Relaxed surfaces of Ti3N2Ga2 (R-3m)

Miller indices refer to the conventional cell with roughly a = 3.0 Å, c = 33.7 Å. A slab's termination, or an adsorbate's site, needn't be the most stable one. Unless it was free, the lattice is the bulk crystal's, which may come from another functional.

A (0001) slab (2 Ga, 2 N and 3 Ti atoms), relaxed in r2SCAN with the first 3 atoms held:
7
Lattice="3.0178 0 0 -1.5089 2.6135 0 0 0 23.734" pbc="T T F"
N 1.509 0.871 10.608
Ti 0 0 11.867
N 0 1.742 13.126
Ga 0 0 7.325
Ti 0 1.742 9.466
Ti 1.509 0.871 14.268
Ga 0 0 16.409

A (10-17) slab (10 Ga, 10 N and 15 Ti atoms), relaxed in r2SCAN:
35
Lattice="3.0178 0 0 -1.5089 12.7869 0 0 0 24.7415" pbc="T T F"
N 0 6.336 7.633
Ti 1.509 5.004 7.689
Ga 0 2.696 7.914
N 0 9.319 7.934
Ga 1.509 0.255 7.988
Ti 1.509 7.777 7.954
Ti 1.509 10.617 8.207
Ti 0 6.169 9.787
N 1.509 7.572 9.963
Ga 0 1.338 10.142
Ti 0 9.048 10.13
Ga 1.509 3.898 10.205
N 1.509 10.528 10.233
Ti 0 11.889 10.492
Ti 1.509 7.443 11.997
N 0 8.802 12.229
Ga 0 5.194 12.343
Ga 1.509 2.607 12.399
Ti 1.509 10.294 12.371
N 0 11.786 12.513
Ti 0 0.358 12.745
Ti 0 8.699 14.25
Ga 0 3.903 14.536
N 1.509 10.06 14.509
Ga 1.509 6.463 14.599
Ti 0 11.54 14.612
N 0 0.229 14.779
Ti 1.509 1.633 14.955
Ti 1.509 9.971 16.534
Ti 0 0.024 16.787
Ga 1.509 5.105 16.828
Ga 0 7.546 16.753
N 0 11.269 16.807
N 1.509 1.465 17.108
Ti 0 2.797 17.053

A (1 0 -1 10) slab (10 Ga, 10 N and 15 Ti atoms), relaxed in r2SCAN:
35
Lattice="3.0178 0 0 0 14.22 0 0 0 24.3658" pbc="T T F"
Ga 0 3.523 7.446
Ti 1.509 1.291 8.02
N 0 14.17 7.968
N 0 11.188 8.117
Ti 1.509 12.669 8.218
Ti 1.509 9.879 8.355
Ga 0 7.649 9.007
Ga 1.509 5.216 9.332
N 1.509 1.525 10.043
Ti 0 2.946 10.061
Ti 0 0.045 10.174
N 1.509 12.774 10.235
Ti 0 11.357 10.262
Ga 1.509 9.187 10.999
Ga 0 6.693 11.44
N 0 3.097 12.091
Ti 1.509 4.484 12.087
Ti 1.509 1.601 12.183
N 0 0.106 12.275
Ti 1.509 12.938 12.279
Ga 0 10.73 12.926
Ga 1.509 8.236 13.367
N 1.509 4.649 14.131
Ti 0 6.066 14.104
Ti 0 3.157 14.192
Ti 0 0.257 14.305
N 1.509 1.677 14.323
Ga 1.509 12.207 15.034
Ga 0 9.774 15.359
Ti 1.509 7.544 16.011
Ti 1.509 4.753 16.147
N 0 6.234 16.249
Ti 1.509 1.911 16.346
N 0 3.252 16.398
Ga 0 13.899 16.92

A (1 0 -1 13) slab (12 Ga, 12 N and 18 Ti atoms), relaxed in r2SCAN:
42
Lattice="3.0178 0 0 -1.5089 15.9555 0 0 0 26.6352" pbc="T T F"
Ga 0 3.199 7.481
Ti 1.509 1.038 8.335
N 1.509 15.652 8.45
Ti 0 14.191 8.889
N 1.509 12.709 8.978
Ga 1.509 4.882 9.121
Ti 0 11.439 9.378
Ti 0 2.886 10.179
N 1.509 1.485 10.319
Ga 1.509 9.308 10.282
Ti 0 0.05 10.634
N 0 14.543 10.88
Ga 0 6.994 10.961
Ti 1.509 13.151 11.086
Ti 1.509 4.769 11.867
N 0 3.356 12.146
Ga 0 11.084 12.085
Ti 1.509 1.872 12.435
N 0 0.395 12.727
Ga 1.509 8.656 12.834
Ti 0 14.983 12.889
Ti 0 6.538 13.746
Ga 1.509 12.864 13.801
N 1.509 5.171 13.908
Ti 0 3.693 14.2
N 1.509 2.209 14.489
Ga 0 10.437 14.551
Ti 0 0.796 14.768
Ti 1.509 8.369 15.549
Ga 0 14.526 15.675
N 0 6.977 15.755
Ti 1.509 5.515 16.002
N 0 4.08 16.316
Ga 1.509 12.213 16.353
Ti 1.509 2.68 16.456
Ti 0 10.082 17.257
Ga 0 0.684 17.515
Ti 0 7.329 17.747
N 1.509 8.812 17.657
N 1.509 5.869 18.185
Ti 0 4.528 18.3
Ga 1.509 2.366 19.154
